Relaxed point defects in CuAl5S8 (F-43m)

Each is one defect in a periodic cell, named by the atoms that it adds and removes. Nearby atoms may have rearranged, and its site needn't be the most stable one. Unless it was free, the lattice is the bulk crystal's, which may come from another functional.

One S vacancy (Al20Cu4S31, charge +2), relaxed in r2SCAN+rVV10:
55
Lattice="0 9.929 0 -9.929 0 0 0 0 9.929" pbc="T T T"
Cu -9.645 0.285 0.271
S -1.155 6.133 1.102
S -3.798 8.776 1.101
S -6.123 1.156 1.156
S -8.775 3.807 1.156
Al -3.689 1.32 1.322
S -1.328 1.314 1.319
S -3.651 3.667 1.306
Al -1.304 3.658 1.347
Al -8.611 6.241 1.322
S -6.264 6.28 1.306
S -8.616 8.602 1.319
Al -6.272 8.626 1.347
Al -2.53 7.401 2.421
Al -7.439 2.491 2.49
S -3.647 1.311 3.666
Al -1.303 1.344 3.661
Al -3.666 3.662 3.661
S -1.305 3.69 3.694
S -8.62 6.283 3.666
Al -6.268 6.264 3.661
Al -8.587 8.628 3.661
S -6.241 8.625 3.695
S -1.17 8.761 3.673
S -8.775 1.155 3.805
S -6.12 3.81 3.809
S -3.8 6.13 3.819
Cu -4.921 0.011 4.991
Cu -9.92 5.01 4.992
Al -1.315 8.616 5.944
S -1.155 1.101 6.135
S -3.797 3.82 6.133
S -6.11 6.133 6.133
S -8.83 8.776 6.135
Al -8.609 1.322 6.24
S -6.263 1.307 6.279
S -8.623 3.668 6.279
Al -6.269 3.661 6.264
Al -3.663 6.267 6.268
S -1.284 6.332 6.331
S -3.6 8.646 6.331
Al -2.528 2.422 7.401
Al -7.508 7.403 7.4
S -8.609 1.322 8.597
Al -6.269 1.345 8.626
Al -8.586 3.661 8.626
S -6.238 3.693 8.625
Al -1.311 5.944 8.616
S -3.59 6.34 8.648
Al -3.987 8.619 8.616
S -3.798 1.099 8.773
S -1.173 3.672 8.762
S -8.831 6.133 8.773
S -6.258 8.758 8.762
Cu -4.92 5.01 9.926

One Al vacancy (Al19Cu4S32, charge -3), loosely relaxed in r2SCAN+rVV10:
55
Lattice="0 9.929 0 -9.929 0 0 0 0 9.929" pbc="T T T"
S -6.077 1.102 1.104
S -8.825 3.852 1.107
S -1.194 6.153 1.148
S -3.78 8.738 1.145
Al -3.743 1.301 1.3
S -1.339 1.296 1.291
S -3.633 3.665 1.295
Al -1.23 3.66 1.299
Al -8.63 6.187 1.298
S -6.266 6.295 1.294
S -8.637 8.59 1.291
Al -6.272 8.698 1.3
Al -2.484 7.449 2.479
S -3.626 1.303 3.657
Al -1.223 1.306 3.652
Al -3.744 3.661 3.66
S -1.341 3.667 3.662
Al -6.27 6.186 3.659
S -8.628 6.303 3.656
S -6.264 8.59 3.663
Al -8.625 8.707 3.652
S -8.817 1.112 3.842
S -3.776 6.155 3.812
S -1.188 8.743 3.808
S -6.079 3.851 3.854
Cu -4.963 0.018 4.942
Cu -9.915 4.968 4.942
S -1.188 1.15 6.144
S -8.781 8.743 6.144
Al -8.626 1.306 6.178
Al -6.271 3.66 6.189
S -3.778 3.811 6.152
S -6.12 6.154 6.152
S -6.265 1.296 6.295
S -8.636 3.667 6.297
Al -3.663 6.268 6.261
S -1.309 6.27 6.265
S -3.66 8.622 6.264
Al -1.306 8.625 6.262
Al -2.485 2.476 7.44
Al -7.453 7.449 7.441
S -8.629 1.304 8.582
S -6.267 3.666 8.591
S -3.655 6.274 8.613
Al -1.304 6.267 8.619
Al -3.661 8.625 8.618
S -1.308 8.621 8.617
S -3.779 1.144 8.735
Al -6.271 1.302 8.7
Al -8.632 3.661 8.701
S -1.196 3.81 8.734
S -8.784 6.154 8.733
S -6.118 8.738 8.736
Cu -9.914 0.017 9.916
Cu -4.962 4.966 9.921

One interstitial S atom (Al20Cu4S33, charge -2), loosely relaxed in r2SCAN+rVV10:
57
Lattice="0 9.929 0 -9.929 0 0 0 0 9.929" pbc="T T T"
S -3.597 3.265 1.033
S -6.67 6.334 1.032
S -6.169 1.134 1.168
S -8.798 3.762 1.167
S -1.156 6.089 1.191
S -3.843 8.777 1.191
Al -1.286 3.528 1.262
Al -6.402 8.646 1.262
Al -3.59 1.096 1.385
S -1.239 1.195 1.373
Al -8.838 6.341 1.384
S -8.737 8.693 1.373
S -4.139 5.797 1.853
Al -7.452 2.48 2.475
Al -2.649 7.284 2.596
Al -3.7 3.928 3.303
Al -6.006 6.231 3.305
S -1.379 3.688 3.614
S -6.242 8.552 3.614
Al -1.358 1.295 3.71
S -3.678 1.375 3.694
S -8.556 6.253 3.693
Al -8.636 8.574 3.71
S -8.767 1.164 3.835
S -6.084 3.847 3.754
S -1.205 8.726 3.843
S -3.717 6.209 4.367
Cu -0.021 4.977 4.933
Cu -4.953 9.91 4.933
S -1.158 1.156 6.139
S -8.775 8.772 6.139
S -6.272 1.315 6.243
S -8.616 3.659 6.242
Al -8.616 1.314 6.255
Al -6.232 3.698 6.302
S -3.82 3.773 6.27
S -6.158 6.111 6.266
Al -1.34 8.591 6.273
S -1.274 6.25 6.36
S -3.681 8.657 6.359
Al -3.674 6.256 6.523
Al -2.524 2.438 7.477
Al -7.493 7.406 7.476
S -8.623 1.308 8.596
Al -6.269 1.28 8.608
S -6.316 3.615 8.648
Al -8.651 3.662 8.608
S -1.3 8.63 8.638
S -3.83 1.082 8.748
S -8.849 6.101 8.747
S -3.618 6.314 8.729
Al -1.27 6.277 8.665
Al -3.653 8.661 8.664
S -1.138 3.753 8.759
S -6.178 8.793 8.759
Cu -5.001 4.951 9.824
Cu -9.906 0.025 9.874

One interstitial S atom (Al20Cu4S33, charge -1, atomic moments summing to 0.8 μB), relaxed in r2SCAN+rVV10:
57
Lattice="0 9.929 0 -9.929 0 0 0 0 9.929" pbc="T T T"
Cu -5.011 4.922 0.066
S -3.636 3.311 1.067
S -6.625 6.296 1.062
S -6.169 1.135 1.153
S -8.798 3.763 1.153
S -1.166 6.084 1.182
S -3.847 8.769 1.182
Al -3.628 1.108 1.338
S -1.272 1.219 1.346
Al -1.296 3.554 1.255
Al -8.827 6.304 1.338
Al -6.377 8.635 1.254
S -8.713 8.66 1.347
S -4.164 5.778 2
Al -7.455 2.477 2.471
Al -2.589 7.345 2.568
Al -3.69 3.832 3.422
Al -6.103 6.239 3.418
S -1.364 3.683 3.61
S -6.247 8.565 3.609
Al -1.345 1.295 3.689
S -3.678 1.356 3.672
S -8.578 6.253 3.672
Al -8.635 8.586 3.689
S -8.766 1.165 3.819
S -6.093 3.838 3.769
S -1.182 8.75 3.827
S -3.629 6.289 4.331
Cu -0.023 4.984 4.941
Cu -4.947 9.908 4.939
S -1.163 1.156 6.129
S -8.775 8.769 6.128
S -6.273 1.308 6.244
S -8.623 3.658 6.244
S -3.818 3.787 6.199
S -6.143 6.114 6.195
Al -8.621 1.31 6.253
Al -6.249 3.682 6.272
Al -1.336 8.595 6.275
S -1.283 6.25 6.367
S -3.682 8.647 6.365
Al -3.683 6.248 6.523
Al -7.484 7.412 7.45
Al -2.519 2.447 7.451
S -8.618 1.313 8.598
Al -6.267 1.283 8.604
S -6.293 3.639 8.629
Al -8.649 3.664 8.604
S -1.304 8.627 8.642
S -3.828 1.096 8.742
S -8.837 6.104 8.74
Al -1.277 6.276 8.665
Al -3.656 8.656 8.664
S -1.154 3.762 8.754
S -3.645 6.288 8.754
S -6.169 8.778 8.753
Cu -9.906 0.026 9.885

One interstitial Al atom (Al21Cu4S32, charge +3), relaxed in r2SCAN+rVV10:
57
Lattice="0 9.929 0 -9.929 0 0 0 0 9.929" pbc="T T T"
S -6.126 1.184 1.177
Al -1.332 3.625 1.245
S -8.771 3.824 1.156
S -1.135 6.117 1.157
S -3.773 8.762 1.177
Al -3.653 1.306 1.297
S -1.298 1.278 1.274
S -3.68 3.661 1.276
Al -8.637 6.252 1.296
S -6.296 6.276 1.265
S -8.611 8.592 1.264
Al -6.233 8.652 1.359
Al -7.428 2.497 2.49
Al -2.46 7.462 2.492
Al -1.332 1.248 3.62
S -3.676 1.282 3.649
Al -3.712 3.626 3.622
S -1.377 3.582 3.581
Al -6.203 6.276 3.583
Al -8.609 8.685 3.582
S -8.624 6.262 3.689
S -6.284 8.602 3.684
S -8.768 1.159 3.82
S -6.137 3.849 3.841
S -3.798 6.121 3.819
S -1.106 8.752 3.845
Cu -0.15 4.808 4.811
Cu -4.966 9.922 4.955
S -1.131 1.162 6.11
S -3.794 3.826 6.112
Al -8.736 6.167 6.109
Al -8.636 1.34 6.235
S -6.303 6.166 6.172
Al -3.623 6.251 6.234
S -8.716 8.583 6.175
S -6.297 1.273 6.267
Al -6.2 3.596 6.275
S -8.624 3.715 6.259
S -1.244 6.262 6.259
S -3.687 8.59 6.267
Al -1.365 8.689 6.276
Al -2.463 2.494 7.453
Al -7.234 7.644 7.665
S -8.614 1.276 8.573
Al -6.24 1.361 8.642
S -6.284 3.681 8.601
S -8.724 6.161 8.594
S -3.682 6.273 8.573
Al -3.598 8.647 8.643
S -1.277 8.602 8.601
Al -8.612 3.595 8.682
S -1.114 3.845 8.746
Al -1.363 6.274 8.683
S -3.777 1.181 8.757
S -5.99 8.897 8.889
Cu -4.967 4.983 9.895
Cu -9.905 9.919 9.895

One interstitial Al atom (Al21Cu4S32, charge +2, atomic moments summing to 0.5 μB), loosely relaxed in r2SCAN+rVV10:
57
Lattice="0 9.929 0 -9.929 0 0 0 0 9.929" pbc="T T T"
S -6.128 1.174 1.168
Al -1.339 3.619 1.225
S -8.773 3.815 1.17
S -1.144 6.114 1.17
S -3.785 8.76 1.168
Al -3.662 1.298 1.289
S -1.309 1.268 1.264
S -3.69 3.65 1.265
Al -8.623 6.266 1.265
S -6.277 6.271 1.302
S -8.617 8.611 1.302
Al -6.246 8.642 1.341
Al -7.434 2.487 2.479
Al -2.471 7.454 2.479
S -1.4 3.559 3.549
Al -1.335 1.236 3.613
S -3.683 1.276 3.638
Al -3.722 3.624 3.614
Al -6.188 6.28 3.624
Al -8.607 8.698 3.624
S -8.619 6.267 3.702
S -6.275 8.612 3.679
S -8.773 1.177 3.809
S -6.134 3.835 3.83
S -3.78 6.115 3.808
S -1.123 8.753 3.83
Cu -0.181 4.773 4.762
Cu -4.958 9.927 4.965
S -1.143 1.179 6.106
S -3.778 3.815 6.107
Al -8.783 6.11 6.073
S -6.147 6.167 6.171
S -8.72 8.739 6.172
Al -8.624 1.277 6.258
S -6.278 1.301 6.268
Al -6.192 3.625 6.275
S -8.62 3.719 6.258
Al -3.683 6.263 6.258
S -1.24 6.266 6.257
S -3.657 8.608 6.269
Al -1.333 8.695 6.275
Al -2.474 2.483 7.444
Al -7.302 7.584 7.581
S -8.615 1.314 8.602
Al -6.247 1.344 8.638
S -6.274 3.679 8.607
S -3.645 6.273 8.601
Al -3.615 8.641 8.639
S -1.279 8.613 8.606
Al -8.607 3.635 8.689
S -1.124 3.834 8.744
S -8.715 6.173 8.743
Al -1.324 6.28 8.689
S -3.786 1.172 8.758
S -6.036 8.852 8.85
Cu -4.964 4.992 9.9
Cu -9.896 9.924 9.9

S in place of one Cu atom (Al20Cu3S33, charge +3), loosely relaxed in r2SCAN+rVV10:
56
Lattice="0 9.929 0 -9.929 0 0 0 0 9.929" pbc="T T T"
S -1.148 6.153 1.141
S -3.77 8.782 1.143
S -6.13 1.147 1.153
S -8.785 3.789 1.154
Al -3.737 1.324 1.315
S -3.686 3.676 1.313
Al -1.341 3.77 1.336
Al -8.616 6.179 1.299
S -6.267 6.255 1.309
Al -6.14 8.599 1.327
S -1.382 1.426 1.393
S -8.503 8.571 1.359
Al -7.419 2.506 2.48
Al -2.491 7.435 2.491
S -8.632 6.276 3.649
S -3.672 1.306 3.67
Al -1.323 1.325 3.748
Al -3.676 3.672 3.672
S -1.316 3.676 3.683
Al -6.263 6.258 3.668
S -6.266 8.617 3.671
S -8.775 1.158 3.753
S -6.133 3.804 3.821
S -3.813 6.122 3.802
Al -8.615 8.625 3.75
S -1.148 8.784 3.776
Cu -4.984 0.021 4.964
Cu -9.903 4.958 4.964
S -1.153 1.141 6.14
Al -8.645 1.277 6.102
S -3.824 3.798 6.126
S -6.134 6.105 6.121
S -8.786 8.772 6.14
S -1.318 6.237 6.247
S -3.692 8.611 6.246
Al -1.346 8.585 6.162
S -6.309 1.287 6.306
S -8.645 3.614 6.312
Al -6.274 3.655 6.271
Al -3.678 6.252 6.253
Al -2.48 2.506 7.422
Al -7.419 7.447 7.422
S -1.392 8.528 8.5
S -8.596 1.299 8.634
Al -6.095 1.286 8.644
S -6.307 3.623 8.638
Al -8.642 3.826 8.649
S -3.679 6.248 8.618
Al -1.329 6.184 8.598
Al -3.736 8.603 8.598
S -3.749 1.153 8.772
S -1.151 3.789 8.785
S -8.777 6.174 8.768
S -6.13 8.774 8.781
S -9.716 0.121 9.838
Cu -4.984 4.957 9.909

S in place of one Al atom (Al19Cu4S33, charge +1), loosely relaxed in r2SCAN+rVV10:
56
Lattice="0 9.929 0 -9.929 0 0 0 0 9.929" pbc="T T T"
S -6.124 1.153 1.15
S -8.77 3.801 1.153
S -1.167 6.117 1.156
S -3.818 8.769 1.15
Al -3.665 1.311 1.307
S -1.312 1.293 1.293
Al -1.302 3.642 1.299
S -3.659 3.663 1.295
Al -8.624 6.261 1.305
S -6.27 6.267 1.295
S -8.64 8.615 1.293
Al -6.293 8.623 1.302
Al -7.446 2.478 2.477
Al -2.489 7.448 2.466
Al -1.303 1.299 3.641
S -1.312 3.648 3.647
Al -8.632 8.625 3.641
S -3.657 1.302 3.659
Al -3.663 3.677 3.668
S -3.808 6.123 3.73
S -8.63 6.271 3.657
Al -6.256 6.265 3.669
S -6.282 8.616 3.65
S -8.773 1.156 3.801
S -6.124 3.805 3.805
S -1.164 8.765 3.802
Cu -0.034 4.977 4.953
Cu -4.953 9.898 4.953
S -1.164 1.159 6.116
S -3.799 3.731 6.128
S -6.199 6.134 6.128
S -8.768 8.767 6.115
Al -8.62 1.312 6.253
S -6.264 1.296 6.264
S -8.636 3.667 6.266
Al -6.262 3.67 6.261
S -1.308 6.28 6.279
S -3.648 8.621 6.275
Al -1.247 8.68 6.266
S -3.578 6.353 6.368
Al -2.479 2.466 7.45
Al -7.457 7.458 7.453
S -8.631 1.302 8.603
Al -6.286 1.303 8.619
Al -8.63 3.647 8.621
S -6.279 3.653 8.615
S -3.647 6.279 8.619
S -1.31 8.617 8.614
Al -1.243 6.271 8.676
Al -3.653 8.683 8.673
S -3.814 1.154 8.768
S -1.161 3.81 8.766
S -8.769 6.12 8.765
S -6.114 8.774 8.772
Cu -9.925 0.005 9.906
Cu -4.954 4.975 9.885

Cu in place of one S atom (Al20Cu5S31, charge +3), loosely relaxed in r2SCAN+rVV10:
56
Lattice="0 9.929 0 -9.929 0 0 0 0 9.929" pbc="T T T"
Cu -2.48 7.468 0.028
Cu -9.648 0.28 0.267
S -6.1 1.155 1.161
S -8.773 3.828 1.161
S -1.318 1.32 1.32
Al -3.669 1.35 1.335
S -3.64 3.686 1.301
S -1.147 6.16 1.276
Al -8.578 6.259 1.331
S -6.241 6.287 1.301
S -8.607 8.61 1.319
S -3.773 8.785 1.288
Al -1.298 3.652 1.357
Al -6.275 8.629 1.357
Al -7.428 2.5 2.494
Al -2.487 7.439 2.637
S -3.63 1.326 3.673
Al -1.279 1.366 3.67
Al -3.664 3.65 3.666
S -1.299 3.695 3.698
S -8.603 6.297 3.67
Al -6.279 6.263 3.665
Al -8.561 8.648 3.67
S -6.233 8.628 3.698
S -1.098 8.827 3.712
S -8.753 1.173 3.815
S -6.111 3.816 3.815
S -3.832 6.094 3.818
Cu -4.94 0.046 4.957
Cu -9.881 4.988 4.957
Al -1.257 8.667 5.972
S -3.79 3.818 6.141
S -6.108 6.137 6.141
S -1.133 1.125 6.156
Al -3.662 6.266 6.161
S -1.281 6.346 6.209
S -3.58 8.646 6.205
S -8.801 8.794 6.157
Al -8.585 1.342 6.251
S -6.241 1.312 6.296
S -8.615 3.685 6.296
Al -6.261 3.666 6.265
Al -2.522 2.423 7.409
Al -7.503 7.404 7.409
Al -1.235 5.896 8.403
Al -4.03 8.698 8.397
S -8.599 1.327 8.609
Al -6.268 1.354 8.647
Al -8.572 3.659 8.646
S -6.226 3.7 8.631
S -3.645 6.274 8.552
S -3.781 1.081 8.786
S -1.172 3.682 8.781
S -8.847 6.147 8.785
S -6.242 8.752 8.781
Cu -4.917 5.011 9.909

Cu in place of one S atom (Al20Cu5S31, charge -2, atomic moments summing to 0.4 μB), loosely relaxed in r2SCAN+rVV10:
56
Lattice="0 9.929 0 -9.929 0 0 0 0 9.929" pbc="T T T"
Cu -9.919 0.008 0.028
S -6.16 1.086 1.094
S -8.842 3.768 1.094
S -1.145 6.137 1.16
S -3.79 8.783 1.16
Al -3.738 1.344 1.322
S -1.362 1.298 1.307
S -3.669 3.687 1.289
Al -1.324 3.658 1.295
Al -8.583 6.19 1.323
S -6.239 6.259 1.288
S -8.629 8.566 1.307
Al -6.27 8.604 1.295
Al -2.423 7.504 2.461
Al -7.467 2.46 2.551
Al -1.355 1.311 3.665
S -3.728 1.38 3.665
S -1.357 3.672 3.652
Al -3.746 3.848 3.673
S -8.546 6.199 3.666
Al -6.077 6.186 3.672
Al -8.617 8.573 3.665
S -6.256 8.573 3.652
S -8.869 1.058 3.783
Cu -6.133 3.801 3.796
S -3.655 6.272 3.832
S -1.147 8.78 3.809
Cu -0.019 4.966 4.939
Cu -4.961 9.909 4.94
S -1.174 1.156 6.132
S -8.771 8.753 6.132
Al -8.618 1.309 6.209
Al -6.253 3.675 6.236
S -3.752 3.827 6.179
S -6.1 6.176 6.179
S -6.276 1.261 6.276
S -8.667 3.652 6.277
Al -3.648 6.28 6.304
S -1.286 6.281 6.288
S -3.646 8.641 6.288
Al -1.299 8.628 6.275
Al -2.469 2.502 7.45
Al -7.426 7.458 7.451
S -8.645 1.282 8.586
Al -6.289 1.279 8.613
Al -8.648 3.639 8.613
S -6.287 3.64 8.601
S -3.63 6.297 8.647
Al -1.279 6.278 8.636
Al -3.65 8.649 8.636
S -1.295 8.633 8.635
S -3.802 1.172 8.766
S -1.173 3.814 8.772
S -8.756 6.126 8.767
S -6.113 8.755 8.772
Cu -4.963 4.963 9.881

Cu in place of one Al atom (Al19Cu5S32, charge -2), relaxed in r2SCAN+rVV10:
56
Lattice="0 9.929 0 -9.929 0 0 0 0 9.929" pbc="T T T"
S -6.099 1.132 1.132
S -8.8 3.833 1.13
S -1.18 6.14 1.152
S -3.789 8.749 1.154
Al -3.72 1.307 1.305
S -1.329 1.297 1.299
S -3.642 3.663 1.299
Al -1.253 3.654 1.308
Al -8.622 6.212 1.306
S -6.266 6.29 1.299
S -8.631 8.602 1.299
Al -6.274 8.68 1.308
Cu -7.473 2.467 2.496
Al -2.483 7.445 2.484
S -3.636 1.305 3.657
Al -1.25 1.308 3.655
Al -3.719 3.658 3.656
S -1.329 3.664 3.666
Al -6.273 6.211 3.656
S -8.625 6.295 3.659
S -6.266 8.602 3.666
Al -8.622 8.681 3.655
S -8.801 1.13 3.832
S -6.099 3.832 3.831
S -3.789 6.141 3.815
S -1.178 8.752 3.81
Cu -4.958 0.017 4.948
Cu -9.916 4.972 4.949
S -1.178 1.153 6.14
S -3.79 3.81 6.143
S -6.12 6.14 6.143
S -8.778 8.752 6.14
Al -8.623 1.308 6.212
Al -6.275 3.654 6.213
S -6.267 1.297 6.29
S -8.633 3.664 6.289
Al -3.661 6.27 6.268
S -1.307 6.27 6.269
S -3.661 8.623 6.27
Al -1.307 8.624 6.269
Al -2.484 2.48 7.446
Al -7.452 7.445 7.446
S -8.625 1.304 8.597
S -6.267 3.662 8.603
S -3.657 6.275 8.618
Al -1.307 6.27 8.623
Al -3.661 8.625 8.623
S -1.308 8.623 8.622
Al -6.273 1.306 8.681
Al -8.623 3.657 8.68
S -3.789 1.148 8.751
S -1.18 3.811 8.752
S -8.783 6.14 8.752
S -6.12 8.748 8.75
Cu -9.914 0.014 9.922
Cu -4.963 4.968 9.923

Al in place of one S atom (Al21Cu4S31, charge +1), relaxed in r2SCAN+rVV10:
56
Lattice="0 9.929 0 -9.929 0 0 0 0 9.929" pbc="T T T"
Cu -9.912 0.019 0.017
S -6.157 0.991 1.066
S -8.938 3.773 1.066
S -1.184 6.119 1.154
S -3.811 8.746 1.154
Al -3.729 1.25 1.315
S -1.377 1.316 1.29
S -3.777 3.633 1.327
Al -1.348 3.668 1.284
Al -8.68 6.202 1.314
S -6.298 6.154 1.324
S -8.614 8.554 1.29
Al -6.262 8.581 1.284
Al -7.557 2.373 2.271
Al -2.416 7.514 2.473
Al -5.837 4.097 2.636
Al -1.312 1.32 3.642
Al -8.609 8.618 3.642
S -3.702 1.408 3.662
S -1.263 3.686 3.653
S -8.523 6.228 3.662
S -6.243 8.666 3.653
S -8.785 1.144 3.751
Al -3.532 3.796 3.83
S -3.676 6.253 3.842
Al -6.135 6.397 3.833
S -1.123 8.807 3.791
Cu -4.922 0.049 4.96
Cu -9.881 5.008 4.96
S -1.156 1.183 6.093
S -8.747 8.774 6.093
Al -8.614 1.315 6.214
S -6.262 1.368 6.219
S -8.562 3.668 6.219
S -3.843 3.846 6.176
S -6.084 6.087 6.178
Al -3.601 6.328 6.291
S -1.269 6.289 6.272
Al -1.284 8.646 6.265
S -3.64 8.661 6.272
Al -6.239 3.69 6.497
Al -2.501 2.453 7.432
Al -7.477 7.43 7.433
Al -6.294 1.229 8.591
S -8.645 1.285 8.569
Al -8.701 3.635 8.591
S -3.629 6.3 8.625
Al -1.282 6.293 8.614
Al -3.638 8.648 8.614
S -1.287 8.643 8.621
S -1.224 3.806 8.724
S -6.124 8.706 8.724
S -3.83 1.156 8.76
S -6.322 3.607 8.75
S -8.775 6.099 8.76
Cu -4.935 4.995 9.878

Al in place of one S atom (Al21Cu4S31, charge +3), loosely relaxed in r2SCAN+rVV10:
56
Lattice="0 9.929 0 -9.929 0 0 0 0 9.929" pbc="T T T"
Cu -4.902 5.027 0.078
S -6.21 1.21 1.208
S -8.702 3.696 1.241
S -1.108 6.153 1.19
S -3.766 8.812 1.19
Al -3.638 1.32 1.329
S -1.232 1.343 1.348
Al -1.29 3.739 1.339
Al -8.61 6.317 1.311
S -8.585 8.704 1.346
Al -6.179 8.66 1.334
Al -8.558 1.323 1.351
S -3.652 3.667 1.383
S -6.263 6.278 1.375
Al -2.46 7.463 2.52
Al -6.979 3.254 3.071
S -8.711 1.231 3.706
Al -1.268 1.33 3.743
S -3.641 1.375 3.673
Al -3.431 3.707 3.717
S -1.173 3.687 3.689
S -8.555 6.279 3.661
Al -6.213 6.481 3.711
Al -8.59 8.658 3.747
S -6.24 8.749 3.687
S -3.819 6.103 3.821
S -1.118 8.799 3.825
Cu -4.906 0.09 5.011
Cu -9.83 5.018 5.007
S -3.818 3.816 6.108
S -6.106 6.101 6.103
S -1.103 1.185 6.157
S -8.736 8.813 6.155
Al -8.596 1.316 6.298
S -6.254 1.372 6.29
S -8.547 3.665 6.277
Al -3.626 6.294 6.293
S -1.276 6.279 6.284
S -3.642 8.643 6.283
Al -1.294 8.629 6.27
Al -6.208 3.706 6.498
Al -2.456 2.508 7.468
Al -7.405 7.461 7.462
Al -8.59 3.741 8.639
S -3.639 6.281 8.642
Al -1.294 6.266 8.633
Al -3.655 8.63 8.633
S -1.302 8.618 8.624
S -8.581 1.347 8.696
Al -6.181 1.325 8.664
S -3.766 1.184 8.819
S -6.242 3.684 8.76
S -1.114 3.819 8.811
S -8.737 6.151 8.816
S -6.101 8.795 8.803
Cu -0.042 9.901 9.882

Al in place of one S atom (Al21Cu4S31, charge -3), loosely relaxed in r2SCAN+rVV10:
56
Lattice="0 9.929 0 -9.929 0 0 0 0 9.929" pbc="T T T"
S -6.129 1.102 1.102
S -8.829 3.799 1.101
S -1.177 6.14 1.147
S -3.787 8.751 1.148
S -3.61 3.633 1.212
S -6.295 6.321 1.209
Al -3.666 1.299 1.299
S -1.303 1.286 1.294
Al -1.311 3.649 1.277
Al -8.63 6.262 1.3
S -8.64 8.625 1.294
Al -6.277 8.62 1.275
Al -7.458 2.471 2.464
Al -2.462 7.465 2.526
S -3.61 1.181 3.626
S -1.32 3.624 3.642
S -8.745 6.319 3.625
S -6.303 8.607 3.641
Al -1.301 1.263 3.653
Al -3.666 3.616 3.664
Al -6.303 6.261 3.655
Al -8.664 8.625 3.653
S -8.823 1.105 3.792
Al -6.071 3.856 3.846
S -3.712 6.217 3.828
S -1.136 8.791 3.823
Cu -0.035 4.96 4.953
Cu -4.968 9.892 4.954
S -1.154 1.153 6.147
S -8.774 8.773 6.147
Al -8.609 1.319 6.245
S -3.68 3.813 6.248
S -6.113 6.246 6.249
S -6.274 1.221 6.315
S -8.707 3.654 6.316
Al -6.258 3.671 6.263
Al -3.666 6.263 6.255
S -1.295 6.291 6.287
S -3.638 8.633 6.288
Al -1.292 8.636 6.278
Al -2.433 2.506 7.488
Al -7.422 7.493 7.487
S -8.623 1.304 8.606
Al -6.267 1.279 8.618
S -6.285 3.642 8.616
Al -8.648 3.66 8.618
S -3.644 6.285 8.622
Al -1.303 6.277 8.632
Al -3.652 8.625 8.632
S -1.298 8.63 8.63
S -3.777 1.145 8.767
S -1.132 3.815 8.792
S -8.784 6.15 8.768
S -6.114 8.796 8.79
Cu -9.91 0.017 9.906
Cu -4.956 4.969 9.893

Al in place of one S atom (Al21Cu4S31, charge +2, atomic moments summing to 0.4 μB), relaxed in r2SCAN+rVV10:
56
Lattice="0 9.929 0 -9.929 0 0 0 0 9.929" pbc="T T T"
Cu -9.918 0.013 0.004
S -6.147 1.059 1.084
S -8.871 3.783 1.084
S -1.189 6.107 1.158
S -3.823 8.741 1.158
Al -3.696 1.233 1.304
S -1.355 1.316 1.292
S -3.741 3.64 1.341
Al -1.282 3.661 1.283
Al -8.697 6.234 1.304
S -6.291 6.189 1.339
S -8.614 8.575 1.292
Al -6.269 8.648 1.283
Al -7.556 2.374 2.328
Al -5.777 4.155 2.447
Al -2.455 7.475 2.477
Al -1.3 1.296 3.645
S -1.192 3.674 3.649
Al -8.634 8.63 3.644
S -6.255 8.737 3.649
S -3.688 1.387 3.659
S -8.543 6.242 3.659
S -8.785 1.145 3.778
Al -3.422 3.708 3.828
S -3.776 6.154 3.81
Al -6.222 6.506 3.828
S -1.152 8.778 3.791
Cu -4.911 0.065 4.986
Cu -9.865 5.019 4.986
S -1.16 1.17 6.097
S -3.848 3.823 6.143
S -6.107 6.082 6.143
S -8.76 8.77 6.096
Al -8.625 1.304 6.246
S -6.267 1.363 6.23
S -8.567 3.663 6.23
Al -3.629 6.301 6.287
S -1.296 6.275 6.26
S -3.654 8.634 6.26
Al -1.297 8.633 6.27
Al -6.253 3.677 6.503
Al -2.496 2.443 7.439
Al -7.487 7.435 7.439
Al -6.292 1.241 8.593
S -8.639 1.291 8.589
Al -8.689 3.638 8.593
S -3.643 6.286 8.619
Al -1.293 6.282 8.608
Al -3.648 8.636 8.608
S -1.299 8.63 8.624
S -6.307 3.622 8.748
S -1.217 3.802 8.741
S -6.128 8.714 8.741
S -3.832 1.151 8.767
S -8.779 6.098 8.767
Cu -4.931 4.999 9.892

Al in place of one S atom (Al21Cu4S31, charge -2, atomic moments summing to 0.4 μB), loosely relaxed in r2SCAN+rVV10:
56
Lattice="0 9.929 0 -9.929 0 0 0 0 9.929" pbc="T T T"
Cu -9.923 0.007 0.01
S -6.138 1.091 1.09
S -8.836 3.79 1.089
S -1.157 6.139 1.155
S -3.79 8.771 1.156
Al -3.685 1.319 1.311
S -1.326 1.295 1.305
S -3.634 3.663 1.258
Al -1.316 3.654 1.276
Al -8.611 6.244 1.309
S -6.266 6.295 1.251
S -8.635 8.603 1.304
Al -6.276 8.612 1.274
Al -7.506 2.424 2.423
Al -2.441 7.486 2.483
S -3.655 1.303 3.65
S -1.298 3.655 3.64
S -8.628 6.275 3.647
Al -6.172 6.292 3.647
S -6.274 8.628 3.638
Al -1.317 1.289 3.662
Al -3.635 3.753 3.656
Al -8.641 8.61 3.661
S -8.837 1.091 3.791
S -3.694 6.233 3.818
S -1.148 8.782 3.813
Al -6.154 3.783 3.867
Cu -4.943 9.916 4.95
Cu -0.01 4.984 4.951
S -1.166 1.147 6.135
S -8.781 8.76 6.134
S -3.707 3.823 6.19
S -6.102 6.218 6.19
S -6.287 1.2 6.324
Al -8.623 1.305 6.252
S -8.722 3.64 6.323
Al -6.284 3.629 6.287
Al -3.664 6.267 6.29
S -1.295 6.287 6.286
S -3.64 8.634 6.286
Al -1.299 8.628 6.278
Al -2.455 2.504 7.456
Al -7.42 7.47 7.454
S -8.64 1.289 8.615
Al -6.284 1.263 8.62
Al -8.664 3.646 8.619
S -6.291 3.634 8.622
S -3.637 6.291 8.64
Al -1.289 6.278 8.631
Al -3.65 8.638 8.632
S -1.298 8.629 8.633
S -3.788 1.159 8.768
S -1.169 3.814 8.787
S -8.768 6.14 8.765
S -6.113 8.76 8.786
Cu -4.957 4.968 9.892
